Relaxed structures from a DFT study of OH adsorbed on Ir(111) precovered with 7.8 O per nm²

They can include metastable forms and reference structures, such as a clean host or a free molecule. Learned potentials proposed many of the starting structures, and made any amorphous part.

A slab (HIr96O9), relaxed in rev-vdW-DF2 with the first 64 atoms held:
106
Lattice="10.9144 0 0 -5.4572 9.4522 0 0 0 27.5" pbc="T T F"
Ir 1.364 0.788 6
Ir 4.093 0.788 6
Ir 6.822 0.788 6
Ir 9.55 0.788 6
Ir 0 3.151 6
Ir 2.729 3.151 6
Ir 5.457 3.151 6
Ir 8.186 3.151 6
Ir -1.364 5.514 6
Ir 1.364 5.514 6
Ir 4.093 5.514 6
Ir 6.822 5.514 6
Ir -2.729 7.877 6
Ir 0 7.877 6
Ir 2.729 7.877 6
Ir 5.457 7.877 6
Ir 0 0 8.228
Ir 2.729 0 8.228
Ir 5.457 0 8.228
Ir 8.186 0 8.228
Ir -1.364 2.363 8.228
Ir 1.364 2.363 8.228
Ir 4.093 2.363 8.228
Ir 6.822 2.363 8.228
Ir -2.729 4.726 8.228
Ir 0 4.726 8.228
Ir 2.729 4.726 8.228
Ir 5.457 4.726 8.228
Ir -4.093 7.089 8.228
Ir -1.364 7.089 8.228
Ir 1.364 7.089 8.228
Ir 4.093 7.089 8.228
Ir 0 1.575 10.456
Ir 2.729 1.575 10.456
Ir 5.457 1.575 10.456
Ir 8.186 1.575 10.456
Ir -1.364 3.938 10.456
Ir 1.364 3.938 10.456
Ir 4.093 3.938 10.456
Ir 6.822 3.938 10.456
Ir -2.729 6.301 10.456
Ir 0 6.301 10.456
Ir 2.729 6.301 10.456
Ir 5.457 6.301 10.456
Ir -4.093 8.665 10.456
Ir -1.364 8.665 10.456
Ir 1.364 8.665 10.456
Ir 4.093 8.665 10.456
Ir 1.364 0.788 12.684
Ir 4.093 0.788 12.684
Ir 6.822 0.788 12.684
Ir 9.55 0.788 12.684
Ir 0 3.151 12.684
Ir 2.729 3.151 12.684
Ir 5.457 3.151 12.684
Ir 8.186 3.151 12.684
Ir -1.364 5.514 12.684
Ir 1.364 5.514 12.684
Ir 4.093 5.514 12.684
Ir 6.822 5.514 12.684
Ir -2.729 7.877 12.684
Ir 0 7.877 12.684
Ir 2.729 7.877 12.684
Ir 5.457 7.877 12.684
Ir 2.715 0.01 14.927
Ir 5.469 0.001 14.914
Ir 8.204 -0.001 14.907
Ir 6.826 2.337 14.924
Ir 1.379 2.351 14.893
Ir 4.097 2.364 14.862
Ir 9.533 2.365 14.934
Ir -2.72 4.72 14.911
Ir 0.023 4.71 14.893
Ir 2.735 4.724 14.94
Ir 5.446 4.737 14.92
Ir -4.076 7.077 14.894
Ir -1.362 7.111 14.898
Ir 1.346 7.076 14.893
Ir 4.09 7.081 14.857
Ir 5.457 9.449 14.92
Ir -0.002 1.542 17.115
Ir 8.19 1.575 17.147
Ir 6.833 3.962 17.09
Ir 0.01 6.306 17.112
Ir 2.698 6.306 17.124
Ir 5.452 6.307 17.112
Ir 1.363 8.644 17.091
Ir -1.266 8.689 17.149
Ir 2.718 1.559 17.202
Ir 5.497 1.56 17.186
Ir -1.413 3.929 17.164
Ir 1.393 3.987 17.177
Ir 4.113 4.039 17.216
Ir -2.742 6.215 17.159
Ir -4.154 8.726 17.169
Ir 4.095 8.693 17.179
O -2.723 7.868 18.324
O -0.024 3.092 18.4
O 5.547 3.196 18.435
O 2.678 7.884 18.45
O 4.149 0.761 18.486
O 2.742 3.183 18.464
O -1.31 5.526 18.466
O 5.439 7.824 18.471
O 8.179 1.614 19.116
H 8.265 0.712 19.485

A slab (HIr96O9), relaxed in rev-vdW-DF2 with the first 64 atoms held:
106
Lattice="10.9144 0 0 -5.4572 9.4522 0 0 0 27.5" pbc="T T F"
Ir 1.364 0.788 6
Ir 4.093 0.788 6
Ir 6.822 0.788 6
Ir 9.55 0.788 6
Ir 0 3.151 6
Ir 2.729 3.151 6
Ir 5.457 3.151 6
Ir 8.186 3.151 6
Ir -1.364 5.514 6
Ir 1.364 5.514 6
Ir 4.093 5.514 6
Ir 6.822 5.514 6
Ir -2.729 7.877 6
Ir 0 7.877 6
Ir 2.729 7.877 6
Ir 5.457 7.877 6
Ir 0 0 8.228
Ir 2.729 0 8.228
Ir 5.457 0 8.228
Ir 8.186 0 8.228
Ir -1.364 2.363 8.228
Ir 1.364 2.363 8.228
Ir 4.093 2.363 8.228
Ir 6.822 2.363 8.228
Ir -2.729 4.726 8.228
Ir 0 4.726 8.228
Ir 2.729 4.726 8.228
Ir 5.457 4.726 8.228
Ir -4.093 7.089 8.228
Ir -1.364 7.089 8.228
Ir 1.364 7.089 8.228
Ir 4.093 7.089 8.228
Ir 0 1.575 10.456
Ir 2.729 1.575 10.456
Ir 5.457 1.575 10.456
Ir 8.186 1.575 10.456
Ir -1.364 3.938 10.456
Ir 1.364 3.938 10.456
Ir 4.093 3.938 10.456
Ir 6.822 3.938 10.456
Ir -2.729 6.301 10.456
Ir 0 6.301 10.456
Ir 2.729 6.301 10.456
Ir 5.457 6.301 10.456
Ir -4.093 8.665 10.456
Ir -1.364 8.665 10.456
Ir 1.364 8.665 10.456
Ir 4.093 8.665 10.456
Ir 1.364 0.788 12.684
Ir 4.093 0.788 12.684
Ir 6.822 0.788 12.684
Ir 9.55 0.788 12.684
Ir 0 3.151 12.684
Ir 2.729 3.151 12.684
Ir 5.457 3.151 12.684
Ir 8.186 3.151 12.684
Ir -1.364 5.514 12.684
Ir 1.364 5.514 12.684
Ir 4.093 5.514 12.684
Ir 6.822 5.514 12.684
Ir -2.729 7.877 12.684
Ir 0 7.877 12.684
Ir 2.729 7.877 12.684
Ir 5.457 7.877 12.684
Ir 0.001 0.017 14.902
Ir 2.734 0 14.939
Ir 5.458 0.003 14.861
Ir 1.367 2.342 14.917
Ir 4.094 2.364 14.857
Ir 6.825 2.359 14.94
Ir 9.549 2.361 14.864
Ir -2.709 4.718 14.899
Ir 0.003 4.722 14.924
Ir 2.714 4.736 14.926
Ir 5.46 4.724 14.919
Ir -4.091 7.095 14.859
Ir -1.383 7.094 14.918
Ir 1.372 7.083 14.877
Ir 4.092 7.085 14.948
Ir 2.725 9.443 14.922
Ir 5.463 1.558 17.123
Ir 4.109 3.936 17.102
Ir -2.72 6.295 17.122
Ir -0.011 6.293 17.086
Ir 1.356 8.633 17.11
Ir -4.074 8.667 17.138
Ir 2.702 1.521 17.199
Ir 8.109 1.483 17.185
Ir 0.025 1.554 17.209
Ir 6.725 3.907 17.17
Ir -1.332 3.972 17.18
Ir 1.342 3.998 17.156
Ir 2.727 6.283 17.15
Ir 5.438 6.25 17.166
Ir -1.418 8.595 17.215
Ir 4.031 8.632 17.16
O 4.159 0.788 18.45
O 8.153 3.137 18.376
O 2.77 3.199 18.402
O 6.858 5.52 18.445
O 5.471 7.869 18.397
O 9.51 0.745 18.458
O 0.025 3.188 18.482
O 0.058 7.814 18.457
O 2.743 6.276 19.117
H 1.951 6.727 19.475

A slab (HIr96O9), relaxed in rev-vdW-DF2 with the first 64 atoms held:
106
Lattice="10.9144 0 0 -5.4572 9.4522 0 0 0 27.5" pbc="T T F"
Ir 1.364 0.788 6
Ir 4.093 0.788 6
Ir 6.822 0.788 6
Ir 9.55 0.788 6
Ir 0 3.151 6
Ir 2.729 3.151 6
Ir 5.457 3.151 6
Ir 8.186 3.151 6
Ir -1.364 5.514 6
Ir 1.364 5.514 6
Ir 4.093 5.514 6
Ir 6.822 5.514 6
Ir -2.729 7.877 6
Ir 0 7.877 6
Ir 2.729 7.877 6
Ir 5.457 7.877 6
Ir 0 0 8.228
Ir 2.729 0 8.228
Ir 5.457 0 8.228
Ir 8.186 0 8.228
Ir -1.364 2.363 8.228
Ir 1.364 2.363 8.228
Ir 4.093 2.363 8.228
Ir 6.822 2.363 8.228
Ir -2.729 4.726 8.228
Ir 0 4.726 8.228
Ir 2.729 4.726 8.228
Ir 5.457 4.726 8.228
Ir -4.093 7.089 8.228
Ir -1.364 7.089 8.228
Ir 1.364 7.089 8.228
Ir 4.093 7.089 8.228
Ir 0 1.575 10.456
Ir 2.729 1.575 10.456
Ir 5.457 1.575 10.456
Ir 8.186 1.575 10.456
Ir -1.364 3.938 10.456
Ir 1.364 3.938 10.456
Ir 4.093 3.938 10.456
Ir 6.822 3.938 10.456
Ir -2.729 6.301 10.456
Ir 0 6.301 10.456
Ir 2.729 6.301 10.456
Ir 5.457 6.301 10.456
Ir -4.093 8.665 10.456
Ir -1.364 8.665 10.456
Ir 1.364 8.665 10.456
Ir 4.093 8.665 10.456
Ir 1.364 0.788 12.684
Ir 4.093 0.788 12.684
Ir 6.822 0.788 12.684
Ir 9.55 0.788 12.684
Ir 0 3.151 12.684
Ir 2.729 3.151 12.684
Ir 5.457 3.151 12.684
Ir 8.186 3.151 12.684
Ir -1.364 5.514 12.684
Ir 1.364 5.514 12.684
Ir 4.093 5.514 12.684
Ir 6.822 5.514 12.684
Ir -2.729 7.877 12.684
Ir 0 7.877 12.684
Ir 2.729 7.877 12.684
Ir 5.457 7.877 12.684
Ir 5.462 0.021 14.897
Ir 1.36 2.337 14.91
Ir -1.363 2.38 14.889
Ir 4.089 2.367 14.86
Ir 6.822 2.359 14.925
Ir 0.022 4.73 14.901
Ir 2.746 4.739 14.927
Ir 5.438 4.733 14.925
Ir 8.168 4.713 14.892
Ir -4.08 7.081 14.895
Ir -1.374 7.096 14.91
Ir 1.361 7.08 14.916
Ir -5.454 9.449 14.863
Ir 2.727 9.428 14.906
Ir -2.725 9.451 14.939
Ir 4.094 7.091 14.957
Ir -0.022 1.594 17.124
Ir 8.197 1.576 17.089
Ir -1.345 3.925 17.083
Ir 1.352 3.906 17.081
Ir 0.061 6.222 17.143
Ir -4.081 8.676 17.135
Ir 1.389 8.677 17.105
Ir 2.626 1.546 17.212
Ir 5.498 1.565 17.189
Ir 6.86 3.869 17.162
Ir 4.081 3.959 17.192
Ir -2.682 6.326 17.17
Ir 2.736 6.298 17.158
Ir 5.427 6.301 17.172
Ir -1.408 8.626 17.172
Ir 4.053 8.669 17.185
O 4.083 0.769 18.425
O 6.842 5.492 18.4
O 0.085 7.86 18.415
O 5.489 7.92 18.44
O 9.533 0.853 18.461
O 5.485 3.143 18.474
O 2.636 3.179 18.462
O -1.306 5.411 18.461
O 2.75 6.258 19.127
H 1.97 6.728 19.486

A slab (HIr96O9), relaxed in rev-vdW-DF2 with the first 64 atoms held:
106
Lattice="10.9144 0 0 -5.4572 9.4522 0 0 0 27.5" pbc="T T F"
Ir 1.364 0.788 6
Ir 4.093 0.788 6
Ir 6.822 0.788 6
Ir 9.55 0.788 6
Ir 0 3.151 6
Ir 2.729 3.151 6
Ir 5.457 3.151 6
Ir 8.186 3.151 6
Ir -1.364 5.514 6
Ir 1.364 5.514 6
Ir 4.093 5.514 6
Ir 6.822 5.514 6
Ir -2.729 7.877 6
Ir 0 7.877 6
Ir 2.729 7.877 6
Ir 5.457 7.877 6
Ir 0 0 8.228
Ir 2.729 0 8.228
Ir 5.457 0 8.228
Ir 8.186 0 8.228
Ir -1.364 2.363 8.228
Ir 1.364 2.363 8.228
Ir 4.093 2.363 8.228
Ir 6.822 2.363 8.228
Ir -2.729 4.726 8.228
Ir 0 4.726 8.228
Ir 2.729 4.726 8.228
Ir 5.457 4.726 8.228
Ir -4.093 7.089 8.228
Ir -1.364 7.089 8.228
Ir 1.364 7.089 8.228
Ir 4.093 7.089 8.228
Ir 0 1.575 10.456
Ir 2.729 1.575 10.456
Ir 5.457 1.575 10.456
Ir 8.186 1.575 10.456
Ir -1.364 3.938 10.456
Ir 1.364 3.938 10.456
Ir 4.093 3.938 10.456
Ir 6.822 3.938 10.456
Ir -2.729 6.301 10.456
Ir 0 6.301 10.456
Ir 2.729 6.301 10.456
Ir 5.457 6.301 10.456
Ir -4.093 8.665 10.456
Ir -1.364 8.665 10.456
Ir 1.364 8.665 10.456
Ir 4.093 8.665 10.456
Ir 1.364 0.788 12.684
Ir 4.093 0.788 12.684
Ir 6.822 0.788 12.684
Ir 9.55 0.788 12.684
Ir 0 3.151 12.684
Ir 2.729 3.151 12.684
Ir 5.457 3.151 12.684
Ir 8.186 3.151 12.684
Ir -1.364 5.514 12.684
Ir 1.364 5.514 12.684
Ir 4.093 5.514 12.684
Ir 6.822 5.514 12.684
Ir -2.729 7.877 12.684
Ir 0 7.877 12.684
Ir 2.729 7.877 12.684
Ir 5.457 7.877 12.684
Ir 8.204 0.009 14.912
Ir -1.365 2.37 14.853
Ir 1.346 2.367 14.892
Ir 4.103 2.357 14.866
Ir -0.01 4.709 14.915
Ir 2.728 4.746 14.897
Ir 5.452 4.719 14.936
Ir -2.729 4.75 14.894
Ir 1.353 7.083 14.856
Ir 4.091 7.08 14.948
Ir 6.82 7.089 14.867
Ir -2.745 9.45 14.923
Ir 0.001 9.43 14.903
Ir 5.458 9.43 14.919
Ir 6.821 2.361 14.95
Ir -1.377 7.102 14.977
Ir 2.7 1.596 17.028
Ir 5.476 1.527 17.088
Ir 0.033 1.599 17.12
Ir -1.357 3.945 17.126
Ir 4.098 3.89 17.123
Ir -0.015 6.254 17.111
Ir 1.362 8.637 17.071
Ir 8.176 1.576 17.174
Ir 1.302 3.868 17.195
Ir 6.758 3.872 17.19
Ir 2.729 6.24 17.208
Ir 5.419 6.201 17.198
Ir -2.689 6.269 17.21
Ir -4.057 8.714 17.192
Ir -1.225 8.691 17.202
Ir 4.087 8.667 17.205
O 9.615 0.858 18.438
O 8.216 3.168 18.442
O 5.488 7.831 18.415
O -2.639 7.916 18.422
O 2.628 7.882 18.443
O 2.787 3.071 18.461
O 1.293 5.481 18.459
O 6.821 5.453 18.465
O 4.898 0.513 18.863
H 4.117 0.931 19.287

A slab (HIr96O9), relaxed in rev-vdW-DF2 with the first 64 atoms held:
106
Lattice="10.9144 0 0 -5.4572 9.4522 0 0 0 27.5" pbc="T T F"
Ir 1.364 0.788 6
Ir 4.093 0.788 6
Ir 6.822 0.788 6
Ir 9.55 0.788 6
Ir 0 3.151 6
Ir 2.729 3.151 6
Ir 5.457 3.151 6
Ir 8.186 3.151 6
Ir -1.364 5.514 6
Ir 1.364 5.514 6
Ir 4.093 5.514 6
Ir 6.822 5.514 6
Ir -2.729 7.877 6
Ir 0 7.877 6
Ir 2.729 7.877 6
Ir 5.457 7.877 6
Ir 0 0 8.228
Ir 2.729 0 8.228
Ir 5.457 0 8.228
Ir 8.186 0 8.228
Ir -1.364 2.363 8.228
Ir 1.364 2.363 8.228
Ir 4.093 2.363 8.228
Ir 6.822 2.363 8.228
Ir -2.729 4.726 8.228
Ir 0 4.726 8.228
Ir 2.729 4.726 8.228
Ir 5.457 4.726 8.228
Ir -4.093 7.089 8.228
Ir -1.364 7.089 8.228
Ir 1.364 7.089 8.228
Ir 4.093 7.089 8.228
Ir 0 1.575 10.456
Ir 2.729 1.575 10.456
Ir 5.457 1.575 10.456
Ir 8.186 1.575 10.456
Ir -1.364 3.938 10.456
Ir 1.364 3.938 10.456
Ir 4.093 3.938 10.456
Ir 6.822 3.938 10.456
Ir -2.729 6.301 10.456
Ir 0 6.301 10.456
Ir 2.729 6.301 10.456
Ir 5.457 6.301 10.456
Ir -4.093 8.665 10.456
Ir -1.364 8.665 10.456
Ir 1.364 8.665 10.456
Ir 4.093 8.665 10.456
Ir 1.364 0.788 12.684
Ir 4.093 0.788 12.684
Ir 6.822 0.788 12.684
Ir 9.55 0.788 12.684
Ir 0 3.151 12.684
Ir 2.729 3.151 12.684
Ir 5.457 3.151 12.684
Ir 8.186 3.151 12.684
Ir -1.364 5.514 12.684
Ir 1.364 5.514 12.684
Ir 4.093 5.514 12.684
Ir 6.822 5.514 12.684
Ir -2.729 7.877 12.684
Ir 0 7.877 12.684
Ir 2.729 7.877 12.684
Ir 5.457 7.877 12.684
Ir 0.024 0.008 14.902
Ir 2.717 0.008 14.918
Ir 1.38 2.366 14.921
Ir 4.114 2.37 14.921
Ir 6.807 2.36 14.898
Ir 9.537 2.353 14.898
Ir -2.714 4.737 14.908
Ir 2.718 4.71 14.898
Ir -1.342 7.095 14.903
Ir 1.381 7.095 14.906
Ir 4.074 7.069 14.892
Ir 6.802 7.075 14.883
Ir -0.012 9.444 14.897
Ir 2.752 9.437 14.873
Ir -0.016 4.689 14.952
Ir 5.456 4.722 14.956
Ir 8.196 1.509 17.041
Ir -0.037 1.542 17.113
Ir 6.86 3.978 17.098
Ir -2.704 6.309 17.061
Ir 0.018 6.353 17.096
Ir 1.411 8.67 17.119
Ir 4.104 8.683 17.096
Ir 2.699 1.551 17.17
Ir 5.536 1.62 17.185
Ir 4.173 3.917 17.197
Ir -1.45 3.983 17.218
Ir 5.495 6.311 17.174
Ir 2.713 6.381 17.198
Ir -1.305 8.598 17.154
Ir -4.102 8.732 17.17
Ir 1.356 3.959 17.257
O 4.133 0.756 18.401
O -0.103 3.058 18.434
O 4.121 5.528 18.445
O -2.715 7.804 18.438
O 6.927 0.769 18.467
O 2.782 3.116 18.458
O 1.288 5.63 18.49
O 5.421 7.932 18.451
O 8.039 3.818 18.868
H 8.019 4.674 19.346
